Relaxed surfaces of La9C56 (C2/m)

Miller indices refer to the conventional cell with roughly a = 14.9 Å, b = 8.6 Å, c = 12.3 Å, beta = 93.7°. A slab's termination, or an adsorbate's site, needn't be the most stable one. Unless it was free, the lattice is the bulk crystal's, which may come from another functional.

A (001) slab (112 C and 18 La atoms), relaxed in r2SCAN+rVV10:
130
Lattice="8.5959 0 0 -0.0758 14.8446 0 0 0 27.9864" pbc="T T F"
La 8.581 0.009 8.03
C 2.898 0.026 10.035
C 5.737 0.025 10.025
C 3.598 1.267 10.022
C 5.024 1.269 10.025
C 1.444 2.517 10.026
C 2.875 2.507 10.018
C 5.731 2.507 10.036
C 7.163 2.518 10.027
C 0.717 3.746 10.027
C 3.583 3.744 10.005
C 5.011 3.744 10.018
C 7.876 3.748 10.027
C 1.424 4.982 9.996
C 2.859 4.98 9.994
C 5.721 4.98 10.001
C 7.156 4.983 10.006
C 0.703 6.214 9.989
C 3.567 6.213 9.993
C 5 6.214 9.988
C 7.863 6.214 10
C 1.413 7.449 9.986
C 2.843 7.449 9.993
C 5.71 7.448 9.99
C 7.14 7.449 9.996
C 0.692 8.684 9.997
C 3.554 8.683 9.991
C 4.987 8.685 9.993
C 7.849 8.684 9.996
C 1.399 9.914 9.998
C 2.833 9.917 9.987
C 5.695 9.917 9.991
C 7.13 9.916 9.986
C 0.679 11.15 10.017
C 3.544 11.152 9.997
C 4.972 11.153 9.999
C 7.837 11.152 10.004
C 1.394 12.378 10.033
C 2.823 12.388 10.033
C 5.679 12.389 10.026
C 7.111 12.382 10.023
C 3.532 13.628 10.037
C 4.959 13.628 10.027
C 1.46 0.03 10.123
C 7.173 0.026 10.149
C 0.736 1.272 10.119
C 7.885 1.276 10.116
C 0.67 13.619 10.114
C 7.823 13.622 10.143
La 4.197 2.51 12.535
La 8.499 2.523 12.532
La 2.024 6.219 12.517
La 6.343 6.227 12.521
La 4.174 9.973 12.52
La 8.467 9.962 12.513
La 2.014 13.66 12.544
La 6.282 13.658 12.534
C 2.299 3.612 13.701
C 6.598 3.612 13.705
C 0.124 7.329 13.66
C 4.417 7.337 13.652
C 2.258 11.042 13.689
C 6.556 11.044 13.685
C 0.104 14.741 13.75
C 4.393 14.744 13.73
C 3.392 7.921 14.237
C 3.447 0.489 14.326
C 7.75 0.481 14.335
C 1.272 4.206 14.285
C 5.569 4.206 14.282
C 7.698 7.919 14.257
C 1.237 11.62 14.298
C 5.535 11.619 14.301
La 1.481 9.002 15.442
La 1.547 1.599 15.47
La 5.823 1.59 15.466
La 3.668 5.294 15.455
La 7.97 5.308 15.452
La 5.809 9.004 15.452
La 3.624 12.701 15.473
La 7.917 12.689 15.467
C 4.994 7.792 17.837
C 4.268 9.041 17.844
C 2.835 6.545 17.867
C 4.282 6.542 17.87
C 2.111 7.788 17.863
C -0.037 9.034 17.95
C 2.826 9.043 17.872
C 0.728 0.369 17.994
C 2.158 0.368 18
C 5.027 0.368 17.991
C 6.457 0.369 17.997
C 0.004 1.605 17.993
C 2.868 1.604 17.997
C 4.304 1.604 17.986
C 7.167 1.604 17.998
C 0.712 2.838 17.992
C 2.147 2.836 17.99
C 5.011 2.835 17.98
C 6.446 2.837 17.986
C -0.012 4.074 17.982
C 2.854 4.071 17.959
C 4.291 4.07 17.959
C 7.156 4.073 17.968
C 0.696 5.311 17.969
C 2.127 5.301 17.961
C 5.004 5.3 17.959
C 6.435 5.311 17.951
C 7.143 6.549 17.962
C -0.027 6.55 17.964
C 0.673 7.792 17.951
C 6.43 7.793 17.962
C 7.133 9.035 17.959
C 0.672 10.274 17.953
C 2.101 10.285 17.954
C 4.98 10.281 17.964
C 6.412 10.273 17.96
C -0.048 11.51 17.99
C 2.816 11.512 17.969
C 4.254 11.51 17.982
C 7.119 11.51 17.987
C 0.662 12.746 17.999
C 2.096 12.748 17.989
C 4.961 12.746 18.001
C 6.396 12.746 17.995
C -0.059 13.979 17.996
C 2.804 13.979 17.99
C 4.242 13.978 17.991
C 7.104 13.978 17.994
La 3.586 7.809 19.956

A (001) slab (56 C and 9 La atoms), relaxed in r2SCAN+rVV10 with the first 12 atoms held:
65
Lattice="8.5579 0 0 -4.279 7.4552 0 0 0 25.8213" pbc="T T F"
La 0 2.418 12.538
La 4.279 2.387 12.506
La -2.116 6.11 12.521
La 2.116 6.11 12.521
C 0 0.192 13.705
C 4.279 0.187 13.684
C -2.135 3.921 13.697
C 2.135 3.921 13.697
C 2.144 2.74 14.29
C 6.414 2.74 14.29
C 0 6.474 14.303
C 4.279 6.469 14.281
La 4.279 7.442 7.985
C 3.567 1.233 10.003
C 4.991 1.233 10.003
C 1.433 2.486 10.02
C 2.855 2.475 10.012
C 5.702 2.475 10.012
C 7.125 2.486 10.02
C -0.713 3.718 10.025
C 0.713 3.718 10.025
C 3.567 3.714 10.011
C 4.991 3.714 10.011
C 2.846 4.948 10.012
C 5.712 4.948 10.012
C -1.423 4.957 10.018
C 1.423 4.957 10.018
C -0.711 6.2 10.015
C 0.711 6.2 10.015
C -1.413 7.443 10.008
C 1.413 7.443 10.008
C 0.721 1.24 10.103
C 7.837 1.24 10.103
C 3.561 6.192 10.105
C 4.997 6.192 10.105
C -2.842 7.445 10.1
C 2.842 7.445 10.1
La 4.279 4.259 15.447
La 2.149 0.549 15.454
La 6.409 0.549 15.454
La 0 4.275 15.462
C 0.712 0.448 17.966
C 3.567 0.448 17.968
C 4.991 0.448 17.968
C 7.846 0.448 17.966
C 1.427 1.689 17.975
C 2.851 1.689 17.975
C 5.707 1.689 17.975
C 7.131 1.689 17.975
C -0.711 2.931 17.971
C 0.711 2.931 17.971
C 3.568 2.931 17.964
C 4.99 2.931 17.964
C -1.428 4.175 17.97
C 1.428 4.175 17.97
C 2.851 4.175 17.964
C 5.707 4.175 17.964
C -0.712 5.417 17.98
C 0.712 5.417 17.98
C 3.567 5.416 17.97
C 4.991 5.416 17.97
C -2.85 6.659 17.965
C -1.429 6.659 17.969
C 1.429 6.659 17.969
C 2.85 6.659 17.965

A (31-1) slab (168 C and 27 La atoms), relaxed in r2SCAN+rVV10 with the first 77 atoms held:
195
Lattice="14.8448 0 0 7.0453 12.8636 0 0 0 27.4885" pbc="T T F"
C 3.729 3.096 11.414
C 11.156 3.084 11.418
C 13.627 3.095 11.418
C 16.103 3.108 11.414
C 6.197 3.205 11.377
C 8.689 3.204 11.379
C 9.532 11.581 11.947
C 11.999 11.554 11.948
C 16.962 11.564 11.945
C 19.427 11.576 11.947
La 13.275 8.955 12.029
C 14.482 11.466 11.967
C 7.058 11.569 11.956
C 10.675 7.779 12.136
C 18.096 7.794 12.14
La 5.85 8.983 12.065
C 8.302 11.781 12.633
C 10.771 11.78 12.632
C 18.198 11.777 12.632
C 20.67 11.779 12.635
La 7.444 1.206 12.711
C 13.238 11.669 12.66
C 15.73 11.667 12.658
C 3.736 3.5 12.79
C 11.163 3.496 12.791
C 13.632 3.495 12.79
C 16.109 3.498 12.788
C 6.204 3.61 12.765
C 8.696 3.607 12.763
C 11.259 7.497 13.287
C 18.683 7.483 13.283
La 8.659 6.322 13.394
La 16.084 6.293 13.358
C 2.507 3.7 13.475
C 4.972 3.713 13.478
C 9.935 3.723 13.475
C 12.402 3.696 13.476
C 14.876 3.708 13.467
C 7.452 3.81 13.456
C 13.245 12.072 14.043
C 15.737 12.072 14.045
C 8.307 12.182 14.005
C 10.778 12.192 14.004
C 18.205 12.18 14.009
C 20.676 12.168 14.009
La 9.591 9.596 14.109
La 17.036 9.58 14.105
C 6.966 8.384 14.203
C 14.393 8.375 14.204
C 14.496 12.274 14.737
C 7.074 12.357 14.693
C 9.549 12.393 14.69
C 12.015 12.37 14.703
C 16.977 12.372 14.702
C 19.443 12.369 14.696
C 2.519 4.113 14.845
C 12.402 4.111 14.846
C 14.882 4.209 14.811
C 4.985 4.09 14.858
C 7.46 4.126 14.855
C 9.936 4.114 14.851
C 7.567 8.099 15.345
C 14.985 8.108 15.344
La 4.943 6.887 15.439
La 12.342 6.903 15.443
C 3.756 4.291 15.543
C 6.226 4.301 15.543
C 8.703 4.315 15.539
C 11.173 4.303 15.539
C 13.641 4.411 15.502
C 16.134 4.411 15.504
C 7.082 12.673 16.092
C 9.561 12.77 16.07
C 12.027 12.783 16.073
C 14.502 12.775 16.081
C 16.977 12.787 16.072
C 19.443 12.76 16.073
La 4.656 3.114 6.886
La 10.219 3.196 6.9
La 5.894 7.685 7.747
La 13.188 7.436 7.806
C 4.156 5.445 7.895
C 10.868 5.475 7.923
C 7.042 9.869 7.998
C 16.954 9.606 8.117
C 9.527 9.698 8.068
C 19.432 9.665 8.144
La 7.069 12.778 8.117
C 14.482 9.47 8.236
C 11.982 9.437 8.303
C 6.193 2.632 8.575
C 8.698 2.639 8.585
C 8.305 10.185 8.619
C 3.733 2.186 8.737
C 11.154 2.204 8.725
C 15.714 10.042 8.692
C 10.767 10.064 8.695
C 18.181 10.093 8.674
C 5.813 10.18 8.681
C 1.269 1.869 8.826
C 13.625 1.881 8.814
C 13.245 9.926 8.817
C 3.821 6.05 8.947
C 11.15 5.939 9.06
C 7.447 2.776 9.244
C 2.487 2.293 9.415
C 12.401 2.296 9.401
C 4.975 2.536 9.35
C 9.916 2.545 9.358
C 14.867 2.228 9.463
La 16.856 7.845 9.8
La 9.524 7.916 9.809
C 8.302 10.849 9.926
C 10.772 10.83 9.935
C 15.715 10.782 9.941
C 18.185 10.833 9.93
C 20.654 10.892 9.939
C 13.243 10.8 9.956
C 14.234 6.943 10.079
C 6.866 7.174 10.091
C 7.064 11.142 10.591
C 9.542 11.101 10.593
C 12.002 11.113 10.589
C 14.488 11.084 10.59
C 16.956 11.076 10.595
C 19.414 11.145 10.585
C 12.396 2.836 10.747
C 2.488 2.863 10.746
C 4.965 2.905 10.739
C 9.918 2.92 10.743
C 7.447 3.051 10.672
C 14.868 2.849 10.763
C 14.815 6.746 11.221
C 7.421 6.868 11.223
La 4.894 5.69 11.351
La 12.286 5.668 11.408
La 5.948 10.17 16.109
C 18.285 9.101 16.234
La 13.339 10.174 16.156
C 10.844 9.067 16.282
C 1.271 0.1 16.739
C 3.752 0.126 16.724
C 8.692 0.099 16.746
C 13.636 0.098 16.745
C 6.212 0.056 16.788
C 11.161 0.134 16.751
C 6.232 4.737 16.9
C 11.162 4.735 16.899
C 3.751 4.75 16.893
C 8.7 4.774 16.894
C 13.66 4.796 16.879
C 16.139 4.851 16.869
C 11.424 8.782 17.414
C 18.871 8.909 17.38
C 4.995 5.049 17.529
C 7.466 5.046 17.546
C 12.406 4.995 17.549
C 14.901 5.075 17.544
C 17.374 5.079 17.54
C 9.936 5.031 17.561
La 8.806 7.982 17.682
La 16.308 7.98 17.677
C 13.633 0.717 18.048
C 3.748 0.418 18.127
C 8.678 0.384 18.15
C 11.163 0.593 18.129
C 1.256 0.69 18.06
C 6.183 0.183 18.237
C 14.482 9.733 18.479
C 7.211 10.005 18.482
C 4.996 5.956 18.643
C 2.502 0.789 18.736
C 12.393 1.047 18.702
C 14.883 1.109 18.659
C 9.926 0.571 18.843
C 9.933 5.721 18.846
C 12.399 5.695 18.812
C 14.91 5.746 18.847
C 7.476 5.828 18.764
C 17.38 5.815 18.801
C 4.912 0.153 18.927
C 7.431 0.34 18.885
C 6.253 6.451 19.146
C 3.757 6.432 19.213
C 8.191 10.39 19.177
La 13.621 3.069 19.311
C 11.181 6.149 19.402
C 13.647 6.088 19.437
C 8.707 6.22 19.386
C 16.139 6.209 19.411
C 15.124 10.202 19.458
La 5.119 8.463 19.62
La 12.533 8.205 19.7
La 9.999 12.097 20.241
La 15.768 12.443 20.59

A (111) slab (112 C and 18 La atoms), relaxed in r2SCAN+rVV10 with the first 49 atoms held:
130
Lattice="8.5959 0 0 3.571 14.6134 0 0 0 27.4404" pbc="T T F"
La 5.814 11.287 11.783
La 10.069 11.271 11.777
C 4.992 14.091 12.049
C 10.715 14.083 12.042
C 3.404 9.692 12.089
C 7.704 9.702 12.089
C 6.423 14.098 12.059
C 9.284 14.088 12.054
C 1.408 4.486 12.306
C 2.839 4.494 12.316
C 5.712 4.502 12.323
C 7.143 4.496 12.311
C 4.427 8.892 12.276
C 8.723 8.882 12.275
La 2.017 7.297 12.581
La 6.358 7.313 12.588
C 4.282 13.345 13.037
C 11.437 13.346 13.038
C 7.146 13.436 13.106
C 8.574 13.427 13.099
C 3.565 3.812 13.344
C 4.998 3.821 13.35
C 7.862 3.826 13.347
C 9.297 3.827 13.347
C 5.011 12.677 14.091
C 10.721 12.679 14.092
C 6.441 12.765 14.145
C 9.29 12.754 14.14
C 1.426 3.177 14.395
C 2.857 3.153 14.386
C 5.718 3.16 14.392
C 7.15 3.176 14.394
La 7.967 9.304 14.942
La 3.661 9.28 14.954
C 4.297 12.011 15.142
C 11.448 12.012 15.143
C 5.569 7.712 15.232
C 9.875 7.724 15.238
C 7.157 12.114 15.2
C 8.587 12.114 15.199
La 0 0 15.318
C 3.58 2.5 15.437
C 5.009 2.499 15.435
C 2.292 6.89 15.398
C 6.598 6.901 15.404
C 0.719 2.602 15.493
C 7.87 2.602 15.493
La 4.2 5.309 15.693
La 8.506 5.334 15.682
La 4.214 4.716 7.728
C 2.801 2.759 8.344
C 1.456 2.722 8.352
C 7.091 2.736 8.378
C 5.752 2.793 8.365
C 2.792 7.553 8.44
C 7.102 7.547 8.458
C 5.732 7.583 8.462
C 10.016 7.574 8.475
C 5.458 11.99 9.038
C 9.757 11.986 9.043
La 3.457 13.513 9.002
C 6.466 11.173 9.095
C 10.777 11.185 9.102
La 7.751 13.489 9.059
C 0.697 1.896 9.223
C 3.555 1.923 9.247
C 4.999 1.927 9.247
C 7.858 1.908 9.237
C 7.846 6.609 9.264
C 9.281 6.625 9.272
C 3.538 6.673 9.314
C 4.993 6.682 9.317
La 4.138 9.445 9.303
La 8.433 9.439 9.307
C 1.415 1.129 10.201
C 5.709 1.146 10.211
C 7.142 1.146 10.214
C 2.849 1.154 10.219
C 2.832 5.838 10.247
C 7.137 5.822 10.226
C 9.995 5.819 10.224
C 5.705 5.843 10.251
C 0.702 0.327 11.147
C 7.86 0.331 11.154
C 3.568 0.368 11.184
C 4.995 0.358 11.174
C 9.285 5.129 11.249
C 7.855 5.135 11.257
C 3.554 5.153 11.289
C 4.99 5.156 11.288
C 5.016 11.446 16.246
C 10.733 11.446 16.243
C 6.443 11.469 16.251
C 9.307 11.469 16.259
C 2.873 1.897 16.526
C 5.721 1.885 16.522
C 1.445 1.973 16.567
C 7.149 1.967 16.563
C 2.859 10.784 17.291
C 4.297 10.78 17.288
C 7.161 10.799 17.299
C 8.592 10.802 17.303
C 3.583 1.249 17.589
C 5.017 1.247 17.587
C 0.721 1.306 17.616
C 7.881 1.291 17.612
La 5.849 7.229 18.092
La 10.159 7.239 18.096
C 5.01 9.999 18.255
C 6.451 10.015 18.262
C 9.305 10.01 18.265
C 10.745 10.028 18.273
C 3.547 5.536 18.379
C 7.854 5.547 18.374
C 8.849 4.765 18.584
C 4.537 4.768 18.651
C 1.42 0.822 18.788
C 2.836 0.769 18.753
C 5.763 0.786 18.754
C 7.181 0.794 18.783
C 4.257 9.042 19.008
C 8.56 9.045 19.013
C 2.903 9.078 19.033
C 7.204 9.066 19.022
La 2.259 3.264 19.142
La 6.606 3.273 19.124
C 3.665 0.767 19.899
C 4.934 0.807 19.902
C 0.66 1.12 19.971
C 7.931 1.063 19.974

A (101) slab (168 C and 27 La atoms), relaxed in r2SCAN+rVV10 with the first 73 atoms held:
195
Lattice="8.5579 0 0 0 19.977 0 0 0 29.4254" pbc="T T F"
C 0.719 0.429 12.287
C 7.838 0.429 12.287
C 3.568 0.358 12.39
C 4.99 0.358 12.39
C 2.144 6.411 12.428
C 6.414 6.411 12.428
C 2.135 7.705 12.691
C 6.423 7.705 12.691
C 0.711 13.758 12.728
C 7.847 13.758 12.728
C 3.559 13.687 12.831
C 4.998 13.687 12.831
C 1.437 1.413 13.059
C 2.86 1.352 13.139
C 5.698 1.352 13.139
C 7.121 1.413 13.059
La 2.116 10.153 13.12
La 6.442 10.153 13.12
C 1.424 14.729 13.504
C 2.848 14.718 13.528
C 5.71 14.718 13.528
C 7.134 14.729 13.504
C 0.717 2.398 13.832
C 7.841 2.398 13.832
C 3.568 2.322 13.916
C 4.989 2.322 13.916
La 0 6.881 14.311
La 4.279 6.876 14.267
C 0.712 15.703 14.269
C 3.566 15.698 14.284
C 4.992 15.698 14.284
C 7.846 15.703 14.269
C 1.431 3.309 14.68
C 2.854 3.299 14.686
C 5.704 3.299 14.686
C 7.127 3.309 14.68
C 0 9.338 14.745
C 4.279 9.347 14.725
La 0 0 14.863
C 0 10.639 14.98
C 4.279 10.63 15.001
C 1.431 16.668 15.045
C 2.854 16.678 15.04
C 5.704 16.678 15.04
C 7.127 16.668 15.045
C 3.566 4.28 15.442
C 4.992 4.28 15.442
La 0 13.096 15.414
C 0.712 4.274 15.457
C 7.846 4.274 15.457
La 4.279 13.101 15.459
C 3.568 17.655 15.809
C 4.989 17.655 15.809
C 0.717 17.579 15.893
C 7.841 17.579 15.893
C 1.424 5.248 16.221
C 7.134 5.248 16.221
C 2.848 5.259 16.198
C 5.71 5.259 16.198
La 2.116 9.824 16.606
La 6.442 9.824 16.606
C 2.86 18.625 16.587
C 5.698 18.625 16.587
C 1.437 18.564 16.667
C 7.121 18.564 16.667
C 3.559 6.29 16.895
C 4.998 6.29 16.895
C 0.711 6.219 16.998
C 7.847 6.219 16.998
C 2.135 12.272 17.035
C 6.423 12.272 17.035
C 2.144 13.566 17.298
C 6.414 13.566 17.298
C 2.145 2.715 8.14
C 6.413 2.715 8.14
C 2.151 1.469 8.35
C 6.407 1.469 8.35
C 3.57 7.601 8.448
C 4.988 7.601 8.448
C 0.711 7.591 8.473
C 7.847 7.591 8.473
La 2.149 5.394 8.603
La 6.409 5.394 8.603
C 2.86 8.762 8.943
C 5.698 8.762 8.943
C 1.415 8.755 8.956
C 7.143 8.755 8.956
La 4.279 12.934 9.011
C 1.469 14.937 9.535
C 2.801 14.887 9.515
C 5.757 14.887 9.515
C 7.089 14.937 9.535
C 0.714 9.82 9.632
C 3.561 9.815 9.628
C 4.997 9.815 9.628
C 7.844 9.82 9.632
La 0 1.208 9.651
La 4.279 1.234 9.696
C 0.705 16.041 9.981
C 3.563 16.021 9.99
C 4.995 16.021 9.99
C 7.853 16.041 9.981
C 0 3.639 10.282
C 4.279 3.644 10.288
C 0 4.931 10.394
C 4.279 4.948 10.382
C 1.419 10.811 10.412
C 2.847 10.793 10.432
C 5.711 10.793 10.432
C 7.139 10.811 10.412
C 2.857 17.146 10.492
C 5.701 17.146 10.492
C 1.429 17.158 10.484
C 7.129 17.158 10.484
La 0 7.392 11.015
La 4.279 7.395 10.998
C 0.712 18.273 11.014
C 3.571 18.251 11.045
C 4.987 18.251 11.045
C 7.846 18.273 11.014
C 0.709 11.778 11.201
C 7.849 11.778 11.201
C 3.558 11.729 11.278
C 5 11.729 11.278
C 1.433 19.347 11.631
C 7.125 19.347 11.631
C 2.854 19.333 11.655
C 5.704 19.333 11.655
La 2.16 3.967 12.014
La 6.398 3.967 12.014
C 2.843 12.728 12.035
C 5.715 12.728 12.035
C 1.423 12.757 11.991
C 7.135 12.757 11.991
C 3.569 19.671 17.267
C 4.989 19.671 17.267
C 0.722 19.582 17.398
C 7.836 19.582 17.398
C 1.423 7.214 17.735
C 2.842 7.243 17.691
C 5.716 7.243 17.691
C 7.135 7.214 17.735
La 2.153 16.053 17.807
La 6.405 16.053 17.807
C 2.856 0.679 18.025
C 5.701 0.679 18.025
C 1.435 0.655 18.073
C 7.123 0.655 18.073
C 3.559 8.24 18.445
C 4.999 8.24 18.445
C 0.71 8.19 18.524
C 7.848 8.19 18.524
C 0.713 1.71 18.715
C 3.571 1.748 18.66
C 4.987 1.748 18.66
C 7.845 1.71 18.715
La 0 12.617 18.731
La 4.279 12.612 18.749
C 2.856 2.839 19.246
C 5.702 2.839 19.246
C 1.429 2.822 19.261
C 7.129 2.822 19.261
C 1.419 9.154 19.311
C 2.847 9.175 19.29
C 5.711 9.175 19.29
C 7.138 9.154 19.311
C 4.279 15.049 19.519
C 0 15.056 19.489
C 4.279 16.368 19.627
C 0 16.361 19.657
La 4.279 18.816 19.73
C 0.706 3.93 19.78
C 7.852 3.93 19.78
C 3.562 3.955 19.766
C 4.996 3.955 19.766
La 0 18.826 19.819
C 0.714 10.146 20.084
C 7.844 10.146 20.084
C 3.56 10.155 20.084
C 4.998 10.155 20.084
C 1.468 5.028 20.244
C 7.089 5.028 20.244
C 2.801 5.079 20.263
C 5.757 5.079 20.263
La 4.279 7.042 20.713
C 1.415 11.205 20.761
C 2.861 11.2 20.773
C 5.697 11.2 20.773
C 7.143 11.205 20.761
La 2.148 14.499 21.183
La 6.41 14.499 21.183
C 0.712 12.361 21.253
C 3.567 12.354 21.278
C 4.991 12.354 21.278
C 7.846 12.361 21.253

A (112) slab (168 C and 27 La atoms), relaxed in r2SCAN+rVV10 with the first 73 atoms held:
195
Lattice="8.5959 0 0 -0.7649 19.6136 0 0 0 29.3744" pbc="T T F"
C 1.377 6.313 12.202
C 2.808 6.312 12.189
C 5.681 6.317 12.198
C 7.112 6.321 12.21
C 2.801 12.919 12.501
C 5.65 12.911 12.492
C 1.37 12.976 12.57
C 7.08 12.977 12.572
La 4.124 16.445 12.843
La -0.166 16.472 12.841
C 3.531 5.296 12.897
C 4.971 5.295 12.896
C 0.668 5.352 12.981
C 7.835 5.359 12.99
C 2.216 18.037 13.069
C 6.522 18.046 13.078
C 1.203 18.878 13.184
C 5.493 18.869 13.175
C 3.517 11.949 13.272
C 4.945 11.943 13.262
La 4.35 0.83 13.412
La 0.06 0.857 13.41
C 0.654 12.006 13.356
C 7.809 12.007 13.357
C 2.814 4.326 13.683
C 5.7 4.325 13.681
C 1.383 4.382 13.752
C 7.131 4.391 13.761
C 5.668 10.981 14.043
C 1.376 10.99 14.064
C 2.807 10.988 14.051
C 7.099 10.985 14.055
C 3.541 3.358 14.465
C 4.986 3.358 14.464
C 0.68 3.437 14.55
C 7.847 3.436 14.552
C 0.662 10.017 14.819
C 3.526 10.022 14.818
C 4.961 10.023 14.819
C 7.825 10.01 14.811
La 2.022 13.569 15.214
La 6.277 13.556 15.203
C 1.403 2.482 15.338
C 2.834 2.462 15.321
C 5.706 2.463 15.323
C 7.138 2.477 15.329
C 0.091 15.165 15.423
C 4.387 15.156 15.42
La 4.26 5.767 15.463
C 3.368 15.992 15.505
C 7.664 15.983 15.502
C 1.382 9.057 15.596
C 2.814 9.072 15.602
C 5.686 9.073 15.604
C 7.118 9.053 15.587
La 1.479 17.592 15.722
La 5.734 17.579 15.711
C 0.695 1.524 16.114
C 3.559 1.511 16.106
C 4.994 1.512 16.107
C 7.858 1.517 16.106
C 0.674 8.098 16.373
C 7.84 8.098 16.375
C 3.534 8.177 16.461
C 4.979 8.176 16.46
C 1.421 0.55 16.87
C 5.713 0.546 16.874
C 7.144 0.544 16.861
C 2.852 0.553 16.882
C 1.39 7.143 17.164
C 2.82 7.21 17.244
C 5.706 7.209 17.242
C 7.137 7.152 17.173
C 3.62 10.58 7.899
C 4.862 10.582 7.9
C 1.352 19.03 8.139
C 5.646 19.033 8.139
La 0.433 1.735 8.169
La 4.731 1.725 8.167
C 0.622 10.937 8.244
C 7.86 10.937 8.245
C 2.765 19.013 8.164
C 7.06 19.015 8.166
C 2.725 3.526 8.267
C 7.038 3.531 8.278
C 1.778 4.376 8.542
C 6.099 4.389 8.541
C 2.774 9.733 8.616
C 5.708 9.734 8.616
C 0.639 17.864 8.631
C 3.482 17.856 8.646
C 4.937 17.863 8.631
C 7.778 17.861 8.65
C 1.362 9.802 8.673
C 7.118 9.8 8.671
La -0.196 5.91 8.928
La 4.079 5.881 8.889
C 1.34 16.818 9.328
C 2.786 16.813 9.331
C 5.637 16.817 9.327
C 7.082 16.819 9.338
C 3.522 8.816 9.443
C 4.96 8.808 9.434
C 0.664 8.866 9.505
C 7.815 8.871 9.51
C 0.635 15.847 10.126
C 3.5 15.815 10.101
C 4.929 15.825 10.104
C 7.795 15.838 10.125
C 1.38 8.007 10.4
C 2.808 7.996 10.38
C 5.674 7.979 10.367
C 7.101 8.022 10.415
La -0.067 11.673 10.451
La 1.931 19.307 10.662
La 6.236 19.312 10.664
C 0.752 1.254 10.819
C 5.048 1.261 10.815
C 4.023 2.085 10.875
C 8.322 2.08 10.883
C 1.36 14.88 10.922
C 2.787 14.856 10.898
C 5.649 14.859 10.904
C 7.077 14.876 10.916
La 2.053 3.609 11.161
La 6.379 3.613 11.157
C 0.66 7.186 11.322
C 3.528 7.165 11.292
C 4.957 7.158 11.285
C 7.826 7.196 11.334
C 3.509 13.877 11.691
C 4.934 13.883 11.688
C 7.795 13.95 11.77
C 0.65 13.953 11.769
La -0.044 10.66 17.446
La 4.245 10.669 17.46
C -0.062 19.222 17.647
C 7.104 19.221 17.645
C 2.308 12.221 17.673
C 6.596 12.206 17.661
C 2.809 19.241 17.691
C 4.234 19.235 17.685
C 1.259 13.017 17.786
C 5.568 13.021 17.801
C 7.854 6.141 17.899
C 0.679 6.155 17.915
C 3.548 6.197 17.993
C 4.989 6.222 18.023
La 3.651 14.519 18.319
La 7.949 14.508 18.301
C 0.666 18.298 18.474
C 2.093 18.325 18.51
C 4.954 18.317 18.502
C 6.38 18.293 18.469
C 1.4 5.134 18.629
C 2.826 5.136 18.635
C 5.708 5.145 18.648
C 7.135 5.126 18.616
C 7.851 4.048 19.219
C 0.683 4.05 19.222
C 3.549 4.062 19.249
C 4.986 4.063 19.249
C -0.055 17.316 19.229
C 7.106 17.317 19.228
C 2.816 17.405 19.329
C 4.235 17.401 19.329
La 2.308 7.907 19.713
La 6.631 7.91 19.699
C 1.378 2.953 19.785
C 2.793 2.973 19.795
C 5.74 2.971 19.79
C 7.155 2.951 19.785
C 4.614 9.344 20.02
C 0.308 9.351 19.985
C 0.668 16.445 20.114
C 6.387 16.444 20.111
C 2.093 16.471 20.136
C 4.963 16.468 20.14
C 3.615 10.163 20.182
C 7.908 10.179 20.153
C 0.66 1.842 20.295
C 7.874 1.842 20.297
C 3.647 1.976 20.288
C 4.886 1.975 20.286
La 1.613 11.817 20.332
La 5.912 11.82 20.341
C -0.05 15.36 20.74
C 7.108 15.369 20.745
C 0.696 14.147 20.825
C 2.078 14.175 20.836
C 4.98 14.156 20.83
C 2.81 15.391 20.754
C 4.246 15.383 20.756
C 6.362 14.172 20.866
La 7.804 19.291 20.863
